Relaxed structures: F-43m CdSe(100) on P63mc CdS(10-10)

6 cells of CdSe(100) on 4 of CdS(10-10), with [011] along [1-210]; the film is strained by +4.3% and −4.0% in the plane and −0.3% along its normal. The learned potential PET-MAD placed the film on the substrate, for up to three pairs of terminations. DFT then relaxed up to 6 Å on each side of the interface, with the rest of the substrate held and the rest of the film rigid, and the same atoms of each slab alone.

The interface (96 Cd, 48 S and 48 Se atoms), relaxed in r2SCAN+rVV10:
192
Lattice="-8.2985 0 0 -4.1492 -13.5215 0 0 0 57.6" pbc="T T F"
S -10.373 -9.503 7.092
S -6.224 -9.503 7.092
S -6.224 -2.742 7.092
S -2.075 -2.742 7.092
Cd -10.37 -7.217 7.844
Cd -6.221 -7.217 7.844
Cd -6.221 -0.456 7.844
Cd -2.071 -0.456 7.844
Cd -8.298 -10.157 8.332
Cd -4.149 -10.157 8.332
Cd -8.298 -3.396 8.332
Cd -4.149 -3.396 8.332
S -8.297 -12.747 8.481
S -4.147 -12.747 8.481
S -8.297 -5.986 8.481
S -4.147 -5.986 8.481
S -8.298 -9.345 10.798
S -4.149 -9.345 10.798
S -8.298 -2.584 10.798
S -4.149 -2.584 10.798
Cd -8.298 -6.808 10.9
Cd -4.149 -6.808 10.9
Cd -8.298 -0.048 10.9
Cd -4.149 -0.048 10.9
S -10.373 -12.679 12.024
S -6.224 -12.679 12.024
Cd -10.373 -10.138 12.024
Cd -6.224 -10.138 12.024
S -6.224 -5.918 12.024
S -2.075 -5.918 12.024
Cd -6.224 -3.378 12.024
Cd -2.075 -3.378 12.024
Cd -10.373 -13.519 14.42
Cd -6.224 -13.519 14.42
S -10.373 -9.299 14.42
S -6.224 -9.299 14.42
Cd -6.224 -6.758 14.42
Cd -2.075 -6.758 14.42
S -6.224 -2.538 14.42
S -2.075 -2.538 14.42
S -8.298 -12.679 15.618
S -4.149 -12.679 15.618
Cd -8.299 -10.138 15.618
Cd -4.149 -10.138 15.618
S -8.298 -5.918 15.618
S -4.149 -5.918 15.618
Cd -8.299 -3.378 15.618
Cd -4.149 -3.378 15.618
Cd -8.299 -13.519 18.013
Cd -4.149 -13.519 18.013
S -8.299 -9.299 18.013
S -4.149 -9.299 18.013
Cd -8.299 -6.758 18.013
Cd -4.149 -6.758 18.013
S -8.298 -2.538 18.013
S -4.149 -2.538 18.013
S -10.373 -12.679 19.211
S -6.224 -12.679 19.211
Cd -10.373 -10.138 19.211
Cd -6.224 -10.138 19.211
S -6.224 -5.918 19.211
S -2.075 -5.918 19.211
Cd -6.224 -3.378 19.211
Cd -2.075 -3.378 19.211
Cd -10.373 -13.519 21.607
Cd -6.224 -13.519 21.607
S -10.373 -9.299 21.607
S -6.224 -9.299 21.607
Cd -6.224 -6.758 21.607
Cd -2.075 -6.758 21.607
S -6.224 -2.538 21.607
S -2.075 -2.538 21.607
Cd -8.266 -10.209 22.745
S -4.149 -5.85 22.73
S -8.303 -5.848 22.73
S -8.299 -12.737 22.789
S -4.152 -12.734 22.79
Cd -4.181 -10.203 22.761
Cd -8.336 -3.294 22.865
Cd -4.112 -3.297 22.86
Cd -4.168 -6.808 25.046
S -8.166 -9.311 25.122
S -4.237 -9.325 25.147
Cd -8.329 -6.8 25.05
Cd -8.287 -13.504 25.256
Cd -4.188 -13.495 25.259
S -8.538 -2.584 25.349
S -3.91 -2.588 25.347
Cd -10.337 -10.429 25.602
Cd -6.224 -3.378 25.641
S -6.241 -12.373 26.2
S -6.247 -5.876 26.159
S -10.384 -12.723 26.314
S -2.101 -6.367 26.39
Cd -6.225 -9.856 26.833
Cd -2.09 -3.893 26.943
Cd -10.473 -8.318 28.023
Cd -6.275 -13.471 28.499
Cd -6.296 -4.844 28.495
Se -8.181 -9.118 28.924
Se -4.454 -9.105 28.957
Se -8.001 -0.123 29.141
Se -4.544 -0.129 29.146
Se -8.69 -4.446 29.178
Se -3.895 -4.449 29.161
Cd -8.416 -11.375 30.484
Cd -4.181 -11.386 30.496
Cd -8.386 -6.893 30.464
Cd -4.227 -6.847 30.482
Cd -4.207 -2.215 30.648
Cd -8.362 -2.199 30.652
Se -6.301 -11.309 32.104
Se -6.312 -6.793 32.088
Se -2.152 -6.844 32.103
Se -10.444 -11.293 32.164
Se -6.284 -2.333 32.235
Se -2.136 -2.305 32.239
Cd -10.446 -9.068 33.57
Cd -6.296 -9.068 33.57
Cd -6.296 -4.56 33.57
Cd -2.147 -4.56 33.57
Cd -6.296 -0.053 33.57
Cd -2.147 -0.053 33.57
Se -8.371 -9.067 35.195
Se -4.221 -9.067 35.195
Se -8.371 -4.56 35.195
Se -4.221 -4.56 35.195
Se -4.221 -0.052 35.195
Se -0.072 -0.052 35.195
Cd -8.371 -11.321 36.616
Cd -4.222 -11.321 36.616
Cd -8.371 -6.814 36.616
Cd -4.222 -6.814 36.616
Cd -8.371 -2.307 36.616
Cd -4.222 -2.307 36.616
Se -10.445 -11.32 38.241
Se -6.296 -11.32 38.241
Se -6.296 -6.813 38.241
Se -2.147 -6.813 38.241
Se -6.296 -2.306 38.241
Se -2.147 -2.306 38.241
Cd -10.446 -9.068 39.661
Cd -6.296 -9.068 39.661
Cd -6.296 -4.56 39.661
Cd -2.147 -4.56 39.661
Cd -6.296 -0.053 39.661
Cd -2.147 -0.053 39.661
Se -8.371 -9.067 41.286
Se -4.221 -9.067 41.286
Se -8.371 -4.56 41.286
Se -4.221 -4.56 41.286
Se -4.221 -0.052 41.286
Se -0.072 -0.052 41.286
Cd -8.371 -11.321 42.707
Cd -4.222 -11.321 42.707
Cd -8.371 -6.814 42.707
Cd -4.222 -6.814 42.707
Cd -8.371 -2.307 42.707
Cd -4.222 -2.307 42.707
Se -10.445 -11.32 44.331
Se -6.296 -11.32 44.331
Se -6.296 -6.813 44.331
Se -2.147 -6.813 44.331
Se -6.296 -2.306 44.331
Se -2.147 -2.306 44.331
Cd -10.446 -9.068 45.752
Cd -6.296 -9.068 45.752
Cd -6.296 -4.56 45.752
Cd -2.147 -4.56 45.752
Cd -6.296 -0.053 45.752
Cd -2.147 -0.053 45.752
Se -8.361 -9.063 47.37
Se -4.233 -9.062 47.37
Se -8.383 -4.554 47.37
Se -4.212 -4.556 47.37
Se -4.233 -0.047 47.37
Se -0.062 -0.049 47.37
Cd -8.368 -11.316 48.817
Cd -4.225 -11.316 48.812
Cd -8.374 -6.809 48.812
Cd -4.219 -6.809 48.817
Cd -8.368 -2.302 48.817
Cd -4.225 -2.302 48.812
Se -6.295 -11.511 50.464
Se -10.448 -11.105 50.455
Cd -6.29 -9.054 50.52
Se -10.445 -7.004 50.464
Se -6.298 -6.598 50.455
Cd -2.141 -4.546 50.52
Se -6.295 -2.497 50.464
Se -2.149 -2.091 50.455
Cd -6.29 -0.039 50.52

The strained slab of F-43m CdSe(100) alone (48 Cd and 48 Se atoms), relaxed in r2SCAN+rVV10:
96
Lattice="-8.2985 0 0 -4.1492 -13.5215 0 0 0 35.84" pbc="T T F"
Cd -10.451 -9.069 7.084
Cd -6.302 -4.562 7.084
Cd -2.152 -0.055 7.084
Se -8.013 -9.068 7.258
Se -4.591 -9.068 7.259
Se -8.74 -4.56 7.259
Se -3.864 -4.56 7.258
Se -8.013 -0.053 7.257
Se -4.591 -0.053 7.258
Cd -8.374 -11.321 8.731
Cd -4.226 -11.322 8.73
Cd -8.375 -6.814 8.73
Cd -4.225 -6.814 8.731
Cd -8.374 -2.306 8.732
Cd -4.226 -2.307 8.73
Se -10.449 -11.298 10.362
Se -6.299 -11.339 10.362
Se -6.3 -6.791 10.362
Se -2.15 -6.832 10.362
Se -6.299 -2.325 10.362
Se -2.151 -2.284 10.362
Cd -10.442 -9.065 11.775
Cd -6.293 -9.065 11.775
Cd -6.293 -4.558 11.775
Cd -2.144 -4.558 11.775
Cd -6.293 -0.05 11.775
Cd -2.144 -0.05 11.775
Se -8.367 -9.064 13.4
Se -4.218 -9.064 13.4
Se -8.367 -4.557 13.4
Se -4.218 -4.557 13.4
Se -4.218 -0.05 13.4
Se -0.069 -0.05 13.4
Cd -8.368 -11.318 14.82
Cd -4.218 -11.318 14.82
Cd -8.368 -6.811 14.82
Cd -4.218 -6.811 14.82
Cd -8.368 -2.304 14.82
Cd -4.218 -2.304 14.82
Se -10.442 -11.318 16.445
Se -6.293 -11.318 16.445
Se -6.293 -6.81 16.445
Se -2.144 -6.81 16.445
Se -6.293 -2.303 16.445
Se -2.144 -2.303 16.445
Cd -10.442 -9.065 17.866
Cd -6.293 -9.065 17.866
Cd -6.293 -4.558 17.866
Cd -2.144 -4.558 17.866
Cd -6.293 -0.05 17.866
Cd -2.144 -0.05 17.866
Se -8.367 -9.064 19.491
Se -4.218 -9.064 19.491
Se -8.367 -4.557 19.491
Se -4.218 -4.557 19.491
Se -4.218 -0.05 19.491
Se -0.069 -0.05 19.491
Cd -8.368 -11.318 20.911
Cd -4.218 -11.318 20.911
Cd -8.368 -6.811 20.911
Cd -4.218 -6.811 20.911
Cd -8.368 -2.304 20.911
Cd -4.218 -2.304 20.911
Se -10.442 -11.318 22.536
Se -6.293 -11.318 22.536
Se -6.293 -6.81 22.536
Se -2.144 -6.81 22.536
Se -6.293 -2.303 22.536
Se -2.144 -2.303 22.536
Cd -10.442 -9.065 23.957
Cd -6.293 -9.065 23.957
Cd -6.293 -4.558 23.957
Cd -2.144 -4.558 23.957
Cd -6.293 -0.05 23.957
Cd -2.144 -0.05 23.957
Se -8.357 -9.06 25.574
Se -4.23 -9.059 25.574
Se -8.379 -4.552 25.574
Se -4.208 -4.553 25.574
Se -4.23 -0.044 25.574
Se -0.059 -0.046 25.574
Cd -8.365 -11.314 27.022
Cd -4.222 -11.313 27.017
Cd -8.371 -6.806 27.017
Cd -4.215 -6.806 27.022
Cd -8.365 -2.299 27.022
Cd -4.222 -2.299 27.017
Se -6.292 -11.508 28.669
Se -10.444 -11.103 28.66
Cd -6.287 -9.051 28.725
Se -10.441 -7.001 28.669
Se -6.295 -6.595 28.66
Cd -2.137 -4.544 28.725
Se -6.292 -2.494 28.669
Se -2.146 -2.088 28.66
Cd -6.287 -0.037 28.725

The interface (96 Cd, 48 S and 48 Se atoms), relaxed in r2SCAN+rVV10:
192
Lattice="-8.2985 0 0 -4.1492 -13.5215 0 0 0 60.48" pbc="T T F"
S -10.373 -9.503 7.601
S -6.224 -9.503 7.601
S -6.224 -2.742 7.601
S -2.075 -2.742 7.601
Cd -10.37 -7.217 8.352
Cd -6.221 -7.217 8.352
Cd -6.221 -0.456 8.352
Cd -2.071 -0.456 8.352
Cd -8.298 -10.157 8.841
Cd -4.149 -10.157 8.841
Cd -8.298 -3.396 8.841
Cd -4.149 -3.396 8.841
S -8.297 -12.747 8.989
S -4.147 -12.747 8.989
S -8.297 -5.986 8.989
S -4.147 -5.986 8.989
S -8.298 -9.345 11.306
S -4.149 -9.345 11.306
S -8.298 -2.584 11.306
S -4.149 -2.584 11.306
Cd -8.298 -6.808 11.409
Cd -4.149 -6.808 11.409
Cd -8.298 -0.048 11.409
Cd -4.149 -0.048 11.409
S -10.373 -12.679 12.533
S -6.224 -12.679 12.533
Cd -10.373 -10.138 12.533
Cd -6.224 -10.138 12.533
S -6.224 -5.918 12.533
S -2.075 -5.918 12.533
Cd -6.224 -3.378 12.533
Cd -2.075 -3.378 12.533
Cd -10.373 -13.519 14.928
Cd -6.224 -13.519 14.928
S -10.373 -9.299 14.928
S -6.224 -9.299 14.928
Cd -6.224 -6.758 14.928
Cd -2.075 -6.758 14.928
S -6.224 -2.538 14.928
S -2.075 -2.538 14.928
S -8.298 -12.679 16.126
S -4.149 -12.679 16.126
Cd -8.299 -10.138 16.126
Cd -4.149 -10.138 16.126
S -8.298 -5.918 16.126
S -4.149 -5.918 16.126
Cd -8.299 -3.378 16.126
Cd -4.149 -3.378 16.126
Cd -8.299 -13.519 18.521
Cd -4.149 -13.519 18.521
S -8.299 -9.299 18.521
S -4.149 -9.299 18.521
Cd -8.299 -6.758 18.521
Cd -4.149 -6.758 18.521
S -8.298 -2.538 18.521
S -4.149 -2.538 18.521
S -10.373 -12.679 19.719
S -6.224 -12.679 19.719
Cd -10.373 -10.138 19.719
Cd -6.224 -10.138 19.719
S -6.224 -5.918 19.719
S -2.075 -5.918 19.719
Cd -6.224 -3.378 19.719
Cd -2.075 -3.378 19.719
Cd -10.373 -13.519 22.115
Cd -6.224 -13.519 22.115
S -10.373 -9.299 22.115
S -6.224 -9.299 22.115
Cd -6.224 -6.758 22.115
Cd -2.075 -6.758 22.115
S -6.224 -2.538 22.115
S -2.075 -2.538 22.115
Cd -8.285 -10.341 23.034
S -8.306 -5.892 23.297
Cd -8.305 -3.366 23.258
Cd -4.138 -3.397 23.252
S -8.3 -12.802 23.4
S -4.144 -12.729 23.437
Cd -4.148 -10.166 23.358
S -4.143 -5.948 23.389
S -8.599 -9.222 25.218
S -8.168 -2.616 25.645
S -4.054 -2.471 25.589
Cd -8.547 -6.733 25.681
S -4.264 -9.332 25.795
Cd -4.09 -6.792 25.814
Cd -8.317 -13.454 25.926
Cd -0.035 -0.01 25.934
Cd -6.113 -3.818 26.512
Cd -10.399 -10.251 26.678
Cd -6.666 -9.755 26.688
S -6.353 -6.455 26.943
Cd -2.062 -3.327 26.871
S -6.262 -12.279 26.956
S -2.105 -5.874 27.194
S -10.384 -12.776 27.263
Se -8.844 -9.432 28.679
Se -1.086 -1.571 28.718
Se -4.978 -3.747 28.842
Cd -9.952 -7.174 29.443
Cd -5.848 -12.513 29.471
Cd -5.831 -6.165 29.521
Cd -7.016 -2.411 29.46
Cd -9.86 -11.677 29.662
Se -3.798 -11.61 31.056
Se -3.752 -7.121 31.067
Se -7.802 -7.025 31.125
Cd -1.8 -2.52 31.057
Se -7.72 -11.794 31.239
Se -4.154 -2.636 31.794
Se -7.7 -2.591 31.966
Cd -7.79 -9.367 32.65
Cd -3.689 -9.327 32.678
Cd -3.664 -5.035 32.775
Cd -7.803 -0.05 32.828
Cd -7.806 -5.11 32.86
Cd -3.669 -0.319 32.859
Se -9.893 -9.371 34.395
Se -5.743 -9.371 34.395
Se -5.743 -4.864 34.395
Se -1.594 -4.864 34.395
Se -5.743 -0.357 34.395
Se -1.594 -0.357 34.395
Cd -9.893 -11.626 35.816
Cd -5.744 -11.626 35.816
Cd -9.893 -7.119 35.816
Cd -5.743 -7.119 35.816
Cd -5.743 -2.611 35.816
Cd -1.594 -2.611 35.816
Se -7.818 -11.625 37.44
Se -3.669 -11.625 37.44
Se -7.818 -7.118 37.44
Se -3.669 -7.118 37.44
Se -7.818 -2.611 37.44
Se -3.669 -2.611 37.44
Cd -7.818 -9.372 38.861
Cd -3.669 -9.372 38.861
Cd -7.818 -4.865 38.861
Cd -3.669 -4.865 38.861
Cd -7.818 -0.358 38.861
Cd -3.669 -0.358 38.861
Se -9.893 -9.371 40.486
Se -5.743 -9.371 40.486
Se -5.743 -4.864 40.486
Se -1.594 -4.864 40.486
Se -5.743 -0.357 40.486
Se -1.594 -0.357 40.486
Cd -9.893 -11.626 41.906
Cd -5.744 -11.626 41.906
Cd -9.893 -7.119 41.906
Cd -5.743 -7.119 41.906
Cd -5.743 -2.611 41.906
Cd -1.594 -2.611 41.906
Se -7.818 -11.625 43.531
Se -3.669 -11.625 43.531
Se -7.818 -7.118 43.531
Se -3.669 -7.118 43.531
Se -7.818 -2.611 43.531
Se -3.669 -2.611 43.531
Cd -7.818 -9.372 44.952
Cd -3.669 -9.372 44.952
Cd -7.818 -4.865 44.952
Cd -3.669 -4.865 44.952
Cd -7.818 -0.358 44.952
Cd -3.669 -0.358 44.952
Se -9.893 -9.371 46.577
Se -5.743 -9.371 46.577
Se -5.743 -4.864 46.577
Se -1.594 -4.864 46.577
Se -5.743 -0.357 46.577
Se -1.594 -0.357 46.577
Cd -9.889 -11.608 47.986
Cd -5.739 -11.643 47.987
Cd -9.889 -7.136 47.987
Cd -5.74 -7.101 47.986
Cd -5.739 -2.629 47.987
Cd -1.59 -2.594 47.986
Se -7.814 -11.614 49.623
Se -3.667 -11.619 49.624
Se -7.816 -7.111 49.624
Se -3.664 -7.107 49.623
Se -7.814 -2.6 49.623
Se -3.667 -2.604 49.624
Cd -7.369 -9.362 50.987
Cd -4.112 -9.36 50.983
Cd -8.261 -4.853 50.983
Cd -3.22 -4.855 50.987
Cd -7.369 -0.348 50.987
Cd -4.112 -0.346 50.983
Se -5.741 -9.381 52.885
Se -1.592 -4.874 52.885
Se -5.741 -0.366 52.885

The strained slab of F-43m CdSe(100) alone (48 Cd and 48 Se atoms), relaxed in r2SCAN+rVV10:
96
Lattice="-8.2985 0 0 -4.1492 -13.5215 0 0 0 38.4" pbc="T T F"
Se -10.06 -9.383 6.739
Se -5.919 -4.879 6.739
Se -1.741 -0.373 6.734
Cd -5.701 -12.22 8.574
Cd -9.873 -11.051 8.587
Cd -9.809 -7.712 8.573
Cd -5.668 -6.538 8.585
Cd -5.697 -3.202 8.574
Cd -1.556 -2.036 8.583
Se -7.798 -11.619 10.103
Se -3.659 -11.635 10.12
Se -7.772 -7.13 10.115
Se -3.614 -7.112 10.106
Se -7.791 -2.608 10.109
Se -3.651 -2.624 10.115
Cd -3.69 -9.367 11.549
Cd -7.838 -4.867 11.548
Cd -3.692 -0.355 11.546
Cd -7.786 -9.377 11.559
Cd -3.636 -4.872 11.559
Cd -7.787 -0.364 11.558
Se -9.886 -9.377 13.176
Se -5.736 -9.377 13.176
Se -5.736 -4.87 13.176
Se -1.587 -4.87 13.176
Se -5.736 -0.362 13.176
Se -1.587 -0.362 13.176
Cd -9.886 -11.631 14.597
Cd -5.737 -11.631 14.597
Cd -9.886 -7.124 14.597
Cd -5.737 -7.124 14.597
Cd -5.737 -2.617 14.597
Cd -1.587 -2.617 14.597
Se -7.811 -11.63 16.222
Se -3.662 -11.63 16.222
Se -7.811 -7.123 16.222
Se -3.662 -7.123 16.222
Se -7.811 -2.616 16.222
Se -3.662 -2.616 16.222
Cd -7.811 -9.377 17.642
Cd -3.662 -9.377 17.642
Cd -7.811 -4.87 17.642
Cd -3.662 -4.87 17.642
Cd -7.811 -0.363 17.642
Cd -3.662 -0.363 17.642
Se -9.886 -9.377 19.267
Se -5.736 -9.377 19.267
Se -5.736 -4.87 19.267
Se -1.587 -4.87 19.267
Se -5.736 -0.362 19.267
Se -1.587 -0.362 19.267
Cd -9.886 -11.631 20.688
Cd -5.737 -11.631 20.688
Cd -9.886 -7.124 20.688
Cd -5.737 -7.124 20.688
Cd -5.737 -2.617 20.688
Cd -1.587 -2.617 20.688
Se -7.811 -11.63 22.312
Se -3.662 -11.63 22.312
Se -7.811 -7.123 22.312
Se -3.662 -7.123 22.312
Se -7.811 -2.616 22.312
Se -3.662 -2.616 22.312
Cd -7.811 -9.377 23.733
Cd -3.662 -9.377 23.733
Cd -7.811 -4.87 23.733
Cd -3.662 -4.87 23.733
Cd -7.811 -0.363 23.733
Cd -3.662 -0.363 23.733
Se -9.886 -9.377 25.358
Se -5.736 -9.377 25.358
Se -5.736 -4.87 25.358
Se -1.587 -4.87 25.358
Se -5.736 -0.362 25.358
Se -1.587 -0.362 25.358
Cd -9.882 -11.614 26.768
Cd -5.732 -11.648 26.769
Cd -9.882 -7.141 26.769
Cd -5.733 -7.107 26.768
Cd -5.732 -2.634 26.769
Cd -1.583 -2.599 26.768
Se -7.807 -11.62 28.404
Se -3.66 -11.624 28.406
Se -7.809 -7.117 28.406
Se -3.658 -7.113 28.404
Se -7.807 -2.605 28.404
Se -3.66 -2.61 28.406
Cd -7.362 -9.367 29.768
Cd -4.105 -9.366 29.765
Cd -8.255 -4.858 29.765
Cd -3.213 -4.86 29.768
Cd -7.362 -0.353 29.768
Cd -4.105 -0.351 29.765
Se -5.734 -9.386 31.666
Se -1.585 -4.879 31.666
Se -5.734 -0.372 31.666
